Relaxed structures: amorphous Ge43Se40S17

A learned potential made each cell by melting and quenching, and DFT then relaxed it at 0 K.

A cell of the glass, with its volume free (43 Ge, 17 S and 40 Se atoms), relaxed in r2SCAN+rVV10:
100
Lattice="13.9643 0 0 0 13.9643 0 0 0 13.9643" pbc="T T T"
Ge 10.711 8.068 -0.001
Se 2.964 4.404 0.215
Se 5.106 7.508 0.167
Ge 13.912 6.896 0.423
Se 9.312 12.934 0.445
Ge 8.424 3.946 0.482
Se 10.357 2.616 0.883
Se 6.771 2.224 1.024
S 13.588 3.094 0.953
Se 2.744 11.319 1.226
Ge 0.922 4.846 1.436
Ge 5.373 5.269 1.438
Ge 8.806 0.948 1.581
Se 13.446 8.676 2.04
Se 2.12 0.956 2.061
Se 8.299 5.707 2.094
Ge 3.515 8.207 2.238
S 6.234 12.671 2.323
Ge 11.105 7.785 2.396
Ge 4.454 11.465 2.892
Ge 0.347 2.296 2.973
S 11.754 5.843 3.244
S 5.227 9.438 3.246
Se 4.341 6.111 3.525
Se 1.216 4.373 3.743
Ge 9.927 4.415 3.683
Se 9.607 8.975 3.735
Se 12.206 11.303 3.668
Ge 0.919 7.714 3.92
Ge 0.733 11.8 3.932
Se 8.779 0.734 3.951
Ge 3.289 0.656 4.072
Se 12.598 1.137 4.076
S 5.212 1.777 4.059
Ge 6.531 13.925 4.188
S 1.752 9.717 4.515
Ge 6.445 7.003 4.688
S 3.584 12.474 4.729
Se 6.648 4.663 5.726
Ge 13.016 7.474 5.657
Se 2.206 1.782 5.831
Ge 10.679 8.457 5.838
Ge 12.013 11.821 5.914
Ge 9.023 5.292 6.046
Se 12.781 5.176 6.429
Ge 12.387 1.801 6.516
Se 7.113 10.856 6.46
Se 0.417 12.033 6.539
Ge 6.218 13.099 6.522
Se 4.853 7.625 6.688
Se 10.868 13.78 6.673
Ge 0.561 0.469 7.048
Se 8.828 7.482 7.065
S 10.854 10.329 7.091
Se 3.165 5.013 7.432
Se 7.574 0.729 7.609
Se 0.092 8.245 7.764
Ge 5.569 9.623 7.776
Se 9.508 3.712 7.855
Ge 5.674 5.49 7.953
Se 3.455 10.648 7.954
Ge 4.35 12.83 8.239
Ge 1.474 3.393 8.383
Ge 13.111 6.222 8.511
Ge 9.081 12.898 8.535
Ge 2.2 0.059 8.887
Ge 2.57 6.686 9.303
S 11.272 6.842 9.585
Ge 9.92 5.084 9.713
S 5.928 12.772 9.915
Se 6.23 9.016 10.004
Se 2.824 2.062 10.069
Se 0.596 5.107 10.078
S 10.067 9.911 10.221
S 12.588 12.075 10.199
S 13.214 1.295 10.368
Se 9.587 0.4 10.546
Ge 0.509 13.292 10.571
S 8.08 5.951 10.68
Ge 12.299 9.654 10.759
Se 4.155 5.58 10.921
Ge 5.268 10.918 10.998
Se 6.426 2.806 11.257
S 10.405 3.648 11.369
S 3.081 11.105 11.505
Ge 11.675 13.809 11.764
Ge 0.864 2.077 12.029
Ge 8.261 4.115 11.954
Ge 8.174 12.862 12.187
Ge 9.531 10.515 12.32
Ge 6.55 0.913 12.771
Se 1.451 7.883 12.821
Ge 3.34 6.429 12.925
Se 0.912 13.643 12.863
Se 4.173 0.518 13.079
S 5.972 11.082 13.137
Se 11.98 6.187 13.184
Ge 3.965 12.136 13.321
Se 8.519 8.451 13.362
Se 11.874 10.105 13.367

A cell of the glass, with its volume free (43 Ge, 17 S and 40 Se atoms), relaxed in r2SCAN+rVV10:
100
Lattice="14.0265 0 0 0 14.0265 0 0 0 14.0265" pbc="T T T"
Se 13.621 9.157 0.199
Se 6.05 5.196 0.45
S 1.621 6.291 0.473
Se 10.584 7.689 0.469
Se 0.435 2.783 0.625
Ge 11.412 10.06 0.577
Ge 1.176 10.947 0.768
Se 8.505 2.073 0.929
Ge 8.222 4.431 0.978
Ge 7.954 7.966 1.012
S 3.671 3.316 1.51
Ge 12.213 2.284 1.678
S 13.211 12.299 1.848
Ge 7.92 11.113 1.962
Se 2.342 0.268 2.229
Se 12.646 4.867 2.157
Se 9.619 12.805 2.201
Se 5.83 12.19 2.332
Ge 4.905 4.86 2.519
Ge 10.899 6.446 2.493
Ge 1.9 2.583 2.652
Se 2.103 9.563 2.96
Se 8.849 5.421 3.061
Se 4.123 6.971 3.179
Se 8.237 9.153 3.179
Ge 12.06 10.594 3.212
Ge 0.327 13.574 3.245
Ge 3.188 11.721 3.733
S 13.098 1.295 3.782
S 6.148 3.822 4.033
Se 0.854 6.292 4.05
Ge 0.235 10.084 4.341
Se 11.299 7.696 4.485
Ge 9.735 12.828 4.579
Ge 6.214 12.427 4.709
Se 6.301 0.778 4.771
S 1.013 12.2 4.977
Se 9.981 1.123 5.338
Ge 1.828 2.866 5.258
Ge 2.905 6.569 5.259
Se 11.667 11.794 5.349
Ge 12.98 6.294 5.469
S 8.127 11.591 5.5
Se 2.731 0.695 5.719
S 12.024 4.316 5.73
Se 4.544 11.156 5.737
Se 6.599 7.137 5.781
Ge 5.998 4.855 6.065
Ge 3.527 4.442 6.435
Ge 7.824 1.226 6.524
Ge 13.602 2.867 6.46
S 2.933 8.381 6.586
Ge 0.772 9.048 6.588
Se 7.998 3.654 6.9
Ge 12.063 0.741 7.163
Se 13.42 7.332 7.547
Se 9.689 6.355 7.947
Ge 3.251 0.737 8.043
Ge 7.538 7.564 7.979
Se 0.748 10.864 8.131
S 10.244 9.752 8.2
S 4.866 2.269 8.261
Se 7.746 13.739 8.275
Se 10.698 2.412 8.58
Ge 0.599 3.685 8.593
Se 2.625 5.055 8.652
Se 3.962 12.753 8.997
Ge 8.058 9.889 9.2
Se 6.286 5.931 9.288
Ge 8.453 4.673 9.43
Ge 11.242 11.648 9.391
Ge 1.517 1.637 9.507
Ge 10.849 7.946 9.653
Ge 3.892 7.552 9.829
Se 13.564 0.38 10.004
Ge 9.378 0.492 9.96
Ge 4.41 3.585 10.165
Se 4.848 9.824 10.323
Ge 0.428 10.105 10.374
Ge 12.207 2.313 10.458
Se 13.279 4.43 10.456
Se 1.225 7.853 10.732
Ge 4.902 0.038 10.905
S 8.781 8.372 10.975
S 12.352 10.317 11.012
Se 7.695 1.892 11.17
Se 9.473 12.032 11.173
Se 2.823 2.001 11.43
Se 1.497 11.749 11.669
S 4.06 6.362 11.868
Ge 3.665 10.813 12.052
S 11.321 1.722 12.441
Ge 9.731 9.994 12.438
Ge 9.247 2.619 12.749
Ge 2.451 7.483 12.835
S 4.699 12.614 12.777
Se 9.447 4.981 13.024
Ge 13.7 5.173 13.82
S 3.322 9.347 13.785
Se 7.565 10.271 13.77

A cell of the glass, with its volume free (43 Ge, 17 S and 40 Se atoms), relaxed in r2SCAN+rVV10:
100
Lattice="13.8065 0 0 0 13.8065 0 0 0 13.8065" pbc="T T T"
Ge 13.394 5.741 0.032
Se 11.031 5.791 0.009
Ge 2.358 8.093 0.206
Se 4.756 13.187 0.161
S 6.287 2.838 0.26
Ge 7.214 13.072 0.26
Ge 1.077 13.657 0.28
Ge 7.602 10.627 1.012
S 5.778 9.34 1.171
Ge 2.416 2.946 1.381
S 10.581 13.365 1.398
Se 0.362 11.635 1.74
Ge 7.047 1.351 1.773
Se 0.78 4.82 1.939
Ge 11.494 11.155 2.104
S 1.335 1.217 2.151
Se 9.036 2.743 2.19
S 2.612 8.486 2.362
Se 5.055 5.542 2.463
Se 11.879 8.337 2.739
Se 8.754 6.295 2.927
Ge 4.152 3.437 3.139
Ge 10.182 0.915 3.195
Se 8.702 10.485 3.157
Se 5.557 1.595 3.646
Ge 2.045 6.598 3.576
Se 3.914 11.819 3.557
Ge 9.713 8.328 3.696
Ge 1.571 11.889 3.763
Se 12.171 1.79 4.069
Ge 6.695 6.076 4.11
Se 11.926 5.208 4.465
Ge 13.302 7.246 4.476
S 11.841 11.708 4.601
Se 8.751 0.036 4.823
S 6.357 8.128 4.895
Se 2.673 3.521 5.01
S 1.22 13.672 5.121
Se 1.16 10.082 5.219
Ge 12.823 13.65 5.22
Ge 3.565 10.231 5.373
Ge 4.249 7.776 5.623
Se 6.596 4.406 5.764
Se 9.785 8.753 6.034
Ge 10.011 12.123 6.159
Ge 5.347 13.2 6.409
Ge 12.06 8.087 6.541
Ge 3.655 5.257 6.58
Ge 11.769 4.465 6.666
Se 9.696 3.389 6.943
S 1.46 6.461 6.883
Ge 8.395 5.579 7.046
Se 13.467 2.932 7.334
S 4.067 11.319 7.335
S 12.049 13.348 7.326
Se 3.733 1.077 7.603
Se 12.743 9.929 7.928
Ge 2.033 8.508 7.986
Se 11.864 6.327 8.196
Se 4.632 8.098 8.249
Ge 2.248 12.768 8.182
Se 6.85 13.267 8.44
Ge 11.961 1.494 8.618
Ge 0.789 5.493 8.972
Se 3.455 4.501 9.223
Se 7.295 4.974 9.358
Ge 4.93 0.286 9.531
Ge 9.578 1.982 9.556
Ge 5.095 6.163 9.632
Se 8.019 8.39 9.797
Ge 13.096 9.304 10.2
Se 1.212 7.774 10.281
Se 13.543 1.07 10.488
S 10.818 3.761 10.529
Se 3.269 12.771 10.494
Ge 8.661 6.386 10.947
Se 9.81 11.849 10.855
S 5.772 1.822 10.961
Se 13.628 11.441 11.074
Ge 11.287 6.391 11.301
S 11.321 8.741 11.408
Ge 8.401 10.02 11.456
Se 6.208 10.982 11.463
Ge 12.634 2.93 11.592
Ge 7.854 13.523 11.561
S 9.661 1.09 11.884
Se 0.446 4.625 11.888
Ge 5.286 6.998 12.008
Ge 11.655 11.506 12.593
Se 2.766 2.631 12.83
Ge 5.177 9.347 12.805
Se 2.929 10.027 12.781
Se 7.269 6.039 12.88
Ge 4.843 1.515 12.994
Ge 9.671 3.172 13.142
Se 3.394 6.101 13.163
S 9.029 9.43 13.519
Ge 12.325 0.039 13.567
Se 0.029 8.043 13.639
S 11.982 2.421 13.714

A cell of the glass, with its volume free (43 Ge, 17 S and 40 Se atoms), relaxed in r2SCAN+rVV10:
100
Lattice="13.7982 0 0 0 13.7982 0 0 0 13.7982" pbc="T T T"
S 2.556 1.293 0.03
Ge 0.229 8.159 0.169
S 8.512 2.789 0.328
S 9.915 7.215 0.584
Ge 3.543 9.498 0.721
Se 13.249 10.365 0.768
Se 1.049 4.747 1.233
Ge 3.285 6.043 1.278
S 5.219 3.609 1.372
Ge 8.294 8.572 1.446
Ge 3.977 1.795 1.659
S 1.985 8.17 1.753
Se 9.842 10.697 1.852
Se 13.258 1.81 2.026
S 5.341 0.067 2.062
Se 10.794 4.43 2.394
Se 1.785 12.611 2.489
Se 9.019 0.802 2.727
Se 4.799 10.295 2.698
S 12.337 7.738 3.183
Ge 11.943 10.064 3.169
Ge 3.984 12.598 3.33
Ge 1.208 0.961 3.389
S 2.943 2.367 3.569
Ge 9.566 2.874 3.848
Ge 12.881 3.603 3.796
Ge 10.591 6.547 3.801
Se 8.502 7.617 3.818
Ge 12.112 0.069 3.992
Ge 3.405 6.267 4.095
Se 7.639 11.385 4.257
Ge 3.832 8.819 4.527
Se 7.637 3.965 4.61
Ge 8.927 13.349 4.755
S 1.915 9.92 5.038
Se 1.171 6.085 5.14
Ge 9.917 10.28 5.155
Ge 6.108 1.815 5.317
Se 11.32 2.161 5.297
Se 0.327 0.627 5.505
Se 4.32 12.89 5.605
S 10.806 12.522 5.676
S 10.927 5.675 5.795
Se 4.891 5.521 5.851
Ge 1.061 8.183 6.144
Se 5.421 9.18 6.329
Ge 8.623 5.681 6.438
Ge 6.463 11.648 6.511
Se 7.888 0.569 6.574
S 12.889 8.805 6.99
Ge 3.556 3.903 7.105
Se 8.994 10.147 7.431
S 5.432 2.386 7.569
Se 9.16 3.573 7.918
Ge 3.749 10.388 7.89
Se 0.717 11.945 7.885
Se 2.272 8.259 8.295
Ge 9.678 12.377 8.439
Se 12.654 4.361 8.701
Ge 0.323 9.726 8.66
Se 6.305 6.569 8.872
S 10.18 7.083 8.899
Se 1.323 1.72 9.031
Ge 7.173 2.779 9.113
Ge 8.133 8.196 9.335
Ge 10.447 4.964 9.485
Se 11.356 0.974 9.553
Ge 1.421 13.248 9.769
Se 3.69 4.11 9.879
S 11.069 11.188 9.965
Se 7.497 12.591 10.027
Ge 13.134 2.493 10.077
Se 5.072 9.695 10.084
Ge 6.016 4.673 10.188
Se 3.782 13.233 10.164
Ge 7.792 1.105 10.898
Se 13.491 9.454 10.874
Ge 11.882 12.96 11.029
Se 0.717 6.011 11.341
Ge 3.998 7.676 11.283
Ge 4.441 11.438 11.623
S 0.26 12.963 11.622
Se 9.866 4.605 11.68
Se 8.084 8.705 11.819
Ge 1.555 8.341 11.875
Se 5.643 1.507 11.978
Ge 2.975 5.21 12.01
Ge 8.305 11.262 12.111
Ge 9.85 2.122 12.304
S 6.385 5.227 12.325
Ge 10.456 8.108 12.358
Se 13.208 2.705 12.458
Ge 1.71 3.278 13.092
Se 2.527 11.071 13.061
Se 6.128 11.774 13.207
Se 11.04 13.075 13.234
Ge 6.505 3.215 13.333
Ge 13.028 5.781 13.486
Se 5.079 8.088 13.51
Ge 10.96 10.583 13.471

A cell of the glass, with its volume free (43 Ge, 17 S and 40 Se atoms), relaxed in r2SCAN+rVV10:
100
Lattice="13.9233 0 0 0 13.9233 0 0 0 13.9233" pbc="T T T"
Se 9.532 8.596 0.177
Se 9.294 1.684 0.546
Se 2.073 5.679 0.688
S 1.103 9.336 0.659
Ge 3.81 10.673 0.728
Ge 5.315 1.679 0.965
Ge 11.248 10.109 1.052
Se 13.862 2.609 1.392
Se 0.219 12.533 1.454
Ge 10.644 0.067 1.627
Se 7.517 4.86 1.595
Ge 0.713 7.364 1.66
Ge 7.506 2.497 1.912
S 5.022 7.771 1.867
Se 12.308 6.823 2.074
Se 5.866 12.173 2.074
Ge 13.017 0.562 2.176
Se 3.533 1.209 2.516
Ge 3.439 6.398 2.533
S 7.813 9.277 3.177
Ge 11.267 9.082 3.47
Ge 6.608 7.347 3.58
Ge 4.238 13.128 3.639
Se 1.767 7.556 3.753
S 13.368 9.938 3.826
S 2.682 11.528 3.778
Se 4.463 4.678 3.864
Ge 10.345 13.804 4.075
Se 7.219 2.089 4.229
Ge 6.196 10.434 4.276
Se 12.686 0.247 4.517
Se 10.832 3.809 4.602
Ge 2.628 2.991 4.884
Ge 9.486 1.959 5.054
Se 10.036 11.729 5.199
Se 5.041 8.558 5.565
Se 5.337 13.665 5.734
Se 1.036 4.735 5.765
Ge 1.546 11.829 5.755
Ge 13.489 10.297 6.016
S 12.12 6.615 6.066
Ge 7.834 11.118 6.132
Se 1.573 0.278 6.152
Ge 10.025 5.439 6.338
Ge 4.328 5.575 6.291
Se 6.898 5.536 6.537
Se 4.377 3.055 6.857
Se 1.09 8.446 6.913
Ge 6.691 7.861 7.143
Se 8.723 9.092 7.169
Ge 3.518 13.53 7.346
Ge 9.462 1.563 7.512
Ge 11.407 10.627 7.547
Se 3.002 11.218 7.598
Ge 13.017 7.501 7.849
Se 12.729 12.712 7.94
Ge 0.862 4.099 7.974
S 7.418 0.876 8.136
S 13.356 2.404 8.178
Ge 7.707 12.533 8.231
Se 9.88 3.72 8.473
Ge 3.032 3.314 8.829
Ge 10.914 13.888 8.823
Ge 7.511 4.564 8.992
Ge 2.297 7.264 8.979
Se 5.408 7.959 9.17
Se 12.012 8.967 9.321
Se 5.707 11.783 9.349
Se 0.061 5.863 9.412
Ge 3.193 0.955 9.454
S 8.793 6.454 9.637
Se 9.546 12.148 9.697
S 1.332 13.903 10.248
Ge 13.728 1.682 10.259
Se 4.082 4.737 10.42
Ge 7.263 7.673 10.633
Se 5.111 0.885 10.86
Se 11.567 0.953 10.9
Ge 2.658 10.684 10.895
Se 1.721 8.449 10.961
S 8.228 9.663 11.072
Ge 6.468 10.978 11.459
S 0.477 3.142 11.76
Ge 5.157 3.082 11.757
Se 13.771 11.227 11.795
S 7.414 3.154 11.982
S 12.799 7.544 12.416
Se 4.714 9.635 12.354
Se 6.492 6.777 12.703
Se 10.341 4.971 12.789
S 7.206 12.649 12.753
Ge 7.976 4.999 13.186
Ge 13.197 13.154 13.234
Ge 0.971 1.445 13.371
Ge 13.129 9.563 13.391
S 3.342 12.661 13.421
S 4.158 3.245 13.75
Ge 11.145 6.965 13.781
Se 10.68 12.24 13.84
Ge 5.383 13.366 13.879

A cell of the glass, with its volume free (43 Ge, 17 S and 40 Se atoms), relaxed in r2SCAN+rVV10:
100
Lattice="13.8798 0 0 0 13.8798 0 0 0 13.8798" pbc="T T T"
Se 1.058 1.228 0.07
Ge 10.292 6.241 0.083
Se 5.846 6.577 0.095
Se 13.632 11.822 0.127
Se 10.422 8.881 0.269
Ge 3.764 11.827 0.34
Se 9.74 3.18 0.371
Se 2.702 4.666 0.36
Ge 3.079 2.32 0.521
Ge 12.221 2.327 0.503
Se 7.346 13.877 0.526
Ge 1.432 13.047 1.427
Ge 7.591 5.809 1.712
Se 0.669 7.393 1.685
Ge 6.327 2.265 1.99
Se 12.668 4.241 2.049
Ge 0.993 5.041 1.984
S 5.073 11.804 2.274
Ge 9.675 8.996 2.446
Se 11.047 0.318 2.516
Se 4.04 1.467 2.466
S 7.611 8.013 2.922
Ge 13.366 13.455 3.093
S 6.025 4.909 3.239
Se 8.704 11.047 3.172
Se 4.227 7.934 3.423
Se 1.747 10.537 3.401
Ge 1.855 8.166 3.555
Ge 4.098 10.318 3.567
Se 11.368 8.042 3.759
Se 2.25 4.509 3.945
Ge 10.56 12.308 3.872
Se 12.653 11.336 4.127
S 7.158 1.597 4.232
Se 9.384 4.352 4.647
Se 13.788 1.095 4.99
Ge 11.223 1.691 5.076
Ge 7.202 5.237 5.1
Ge 7.681 7.7 5.236
Ge 7.423 13.184 5.277
Se 12.739 4.454 5.64
S 0.947 7.729 5.575
S 3.717 1.28 5.735
Ge 1.023 5.506 5.675
Se 4.806 11.019 5.72
Ge 10.118 7.905 5.752
Se 9.921 13.347 5.903
Ge 5.771 1.973 6.002
Ge 10.714 5.584 6.235
Ge 6.138 9.23 6.538
Se 6.038 4.181 6.874
Ge 13.201 13.547 6.967
Se 10.842 9.483 7.368
Se 6.732 0.332 7.496
Se 2.193 4.553 7.528
S 11.681 1.509 7.624
Se 4.617 7.801 7.71
Ge 3.63 0.062 7.813
S 7.278 10.69 7.839
S 10.371 4.885 8.334
S 1.13 0.204 8.367
S 8.224 7.241 8.442
Se 1.628 10.266 8.398
Ge 12.121 3.498 8.547
Se 13.435 6.977 8.737
Ge 8.87 9.399 8.718
Ge 8.777 1.538 8.929
Ge 0.373 4.69 8.996
S 4.076 1.876 9.185
Ge 6.146 7.082 9.386
S 9.677 13.288 9.502
Ge 3.894 11.378 9.68
Ge 0.418 12.183 9.676
Ge 0.961 8.596 9.948
Se 5.702 5.033 10.338
Ge 11.706 0.209 10.61
Ge 11.59 7.531 10.581
Se 11.243 2.884 10.731
Ge 2.583 1.395 10.819
S 9.412 10.008 10.751
S 6.236 8.751 10.858
Se 5.981 12.616 10.903
Se 2.69 7.412 11.04
Se 7.717 2.037 11.13
Se 1.156 4.075 11.107
S 2.327 12.494 11.154
Se 13.132 9.477 11.315
Ge 4.037 9.409 11.355
Ge 8.611 12.203 11.433
S 8.863 6.482 12.006
Ge 12.902 3.776 12.332
Ge 7.135 4.839 12.448
Se 4.603 1.989 12.572
Se 12.503 6.191 12.578
Ge 1.51 10.719 12.866
Se 10.768 13.679 12.859
Ge 8.922 1.318 13.034
Ge 7.488 8.313 12.966
Ge 5.349 13.484 13.024
Se 4.685 9.645 13.649
